Relaxed surfaces of Au5Pd7 (P-4m2)

Miller indices refer to the conventional cell with roughly a = 4.0 Å, c = 12.0 Å. A slab's termination, or an adsorbate's site, needn't be the most stable one. Unless it was free, the lattice is the bulk crystal's, which may come from another functional.

A (113) slab (20 Au and 28 Pd atoms), relaxed in RPBE:
48
Lattice="5.7431 0 0 2.8715 14.9816 0 0 0 21.3748" pbc="T T F"
Au 2.874 0.085 7.142
Au 5.742 5.004 7.125
Au 4.308 7.523 7.098
Au 5.745 10.042 7.084
Au 4.295 12.556 7.094
Pd 5.738 0.078 7.209
Pd 1.432 2.543 7.238
Pd 4.323 2.529 7.237
Pd 2.88 5.03 7.211
Pd 7.181 7.54 7.183
Pd 2.875 10.048 7.169
Pd 7.167 12.563 7.176
Pd 1.427 0.895 9.538
Pd 4.296 0.893 9.538
Au 2.878 3.36 9.538
Pd 5.747 3.372 9.544
Au 1.44 5.869 9.527
Pd 4.318 5.878 9.514
Au 2.882 8.377 9.509
Pd 5.747 8.39 9.493
Pd 4.312 10.901 9.488
Au 7.176 10.886 9.493
Au 2.863 13.405 9.51
Pd 5.728 13.407 9.508
Au 4.311 9.233 11.848
Pd 2.876 11.731 11.831
Au 5.75 11.742 11.837
Pd 4.298 14.207 11.837
Pd 7.168 14.21 11.837
Pd 2.857 1.696 11.867
Au 5.735 1.698 11.865
Pd 1.44 4.201 11.887
Au 4.304 4.217 11.881
Pd 2.876 6.713 11.882
Au 5.754 6.726 11.865
Pd 7.19 9.225 11.861
Pd 4.303 12.56 14.137
Pd 7.194 12.574 14.138
Au 2.874 0.037 14.233
Pd 5.738 0.043 14.166
Pd 4.295 2.54 14.198
Pd 5.747 5.055 14.206
Pd 4.31 7.563 14.192
Pd 5.752 10.073 14.164
Au 1.423 2.547 14.281
Au 2.874 5.061 14.291
Au 7.179 7.58 14.277
Au 2.871 10.099 14.25

A (113) slab with S added as an adsorbate (20 Au, 28 Pd and 1 S atoms), relaxed in RPBE with the first 24 atoms held:
49
Lattice="5.7431 0 0 2.8715 14.9816 0 0 0 21.3748" pbc="T T F"
Au 4.308 7.523 5.848
Au 5.745 10.042 5.834
Au 4.295 12.556 5.844
Au 2.874 0.085 5.892
Au 5.742 5.004 5.875
Pd 7.181 7.54 5.933
Pd 2.875 10.048 5.919
Pd 7.167 12.563 5.926
Pd 5.738 0.078 5.959
Pd 1.432 2.543 5.988
Pd 4.323 2.529 5.987
Pd 2.88 5.03 5.961
Pd 5.747 8.39 8.243
Pd 4.312 10.901 8.238
Au 7.176 10.886 8.243
Pd 1.427 0.895 8.288
Pd 4.296 0.893 8.288
Au 2.878 3.36 8.288
Pd 5.747 3.372 8.294
Au 1.44 5.869 8.277
Pd 4.318 5.878 8.264
Au 2.882 8.377 8.259
Au 2.863 13.405 8.26
Pd 5.728 13.407 8.258
Pd 2.853 1.729 10.615
Au 5.732 1.709 10.631
Pd 1.434 4.228 10.635
Au 4.301 4.243 10.626
Pd 2.867 6.733 10.624
Au 5.746 6.748 10.609
Pd 7.178 9.241 10.61
Au 4.304 9.253 10.59
Pd 2.873 11.753 10.595
Au 5.745 11.778 10.617
Pd 4.302 14.231 10.598
Pd 7.17 14.232 10.604
Pd 4.297 2.617 12.944
Pd 4.299 7.584 12.938
Pd 5.745 10.062 12.903
Au 2.87 0.107 12.96
Pd 5.742 0.154 13.006
Au 1.429 2.628 13.028
Au 2.875 5.108 13.047
Pd 5.745 5.105 12.959
Au 7.17 7.589 13.032
Au 2.862 10.063 13
Pd 4.329 12.523 12.972
Pd 7.134 12.552 12.981
S 2.873 13.404 14.441

A (113) slab with S added as an adsorbate (20 Au, 28 Pd and 1 S atoms), relaxed in RPBE with the first 24 atoms held:
49
Lattice="5.7431 0 0 2.8715 14.9816 0 0 0 21.3748" pbc="T T F"
Au 4.308 7.523 5.848
Au 5.745 10.042 5.834
Au 4.295 12.556 5.844
Au 2.874 0.085 5.892
Au 5.742 5.004 5.875
Pd 7.181 7.54 5.933
Pd 2.875 10.048 5.919
Pd 7.167 12.563 5.926
Pd 5.738 0.078 5.959
Pd 1.432 2.543 5.988
Pd 4.323 2.529 5.987
Pd 2.88 5.03 5.961
Pd 5.747 8.39 8.243
Pd 4.312 10.901 8.238
Au 7.176 10.886 8.243
Pd 1.427 0.895 8.288
Pd 4.296 0.893 8.288
Au 2.878 3.36 8.288
Pd 5.747 3.372 8.294
Au 1.44 5.869 8.277
Pd 4.318 5.878 8.264
Au 2.882 8.377 8.259
Au 2.863 13.405 8.26
Pd 5.728 13.407 8.258
Pd 2.866 1.725 10.607
Au 5.747 1.723 10.609
Pd 1.45 4.231 10.635
Au 4.314 4.246 10.626
Pd 2.88 6.735 10.629
Au 5.76 6.752 10.605
Au 4.316 9.263 10.592
Pd 7.183 9.25 10.625
Pd 2.873 11.773 10.622
Au 5.746 11.77 10.596
Pd 4.309 14.228 10.608
Pd 7.181 14.229 10.614
Pd 0.024 0.125 12.915
Pd 4.32 2.604 12.941
Pd 5.772 5.099 12.95
Pd 4.332 7.591 12.92
Au 2.894 0.135 12.966
Au 1.442 2.612 13.032
Au 2.9 5.096 13.048
Au 1.466 7.58 13.025
Pd 5.774 10.043 13.008
Au 2.886 10.099 12.983
Pd 4.291 12.632 12.98
Pd 7.234 12.657 13
S 5.761 11.77 14.458
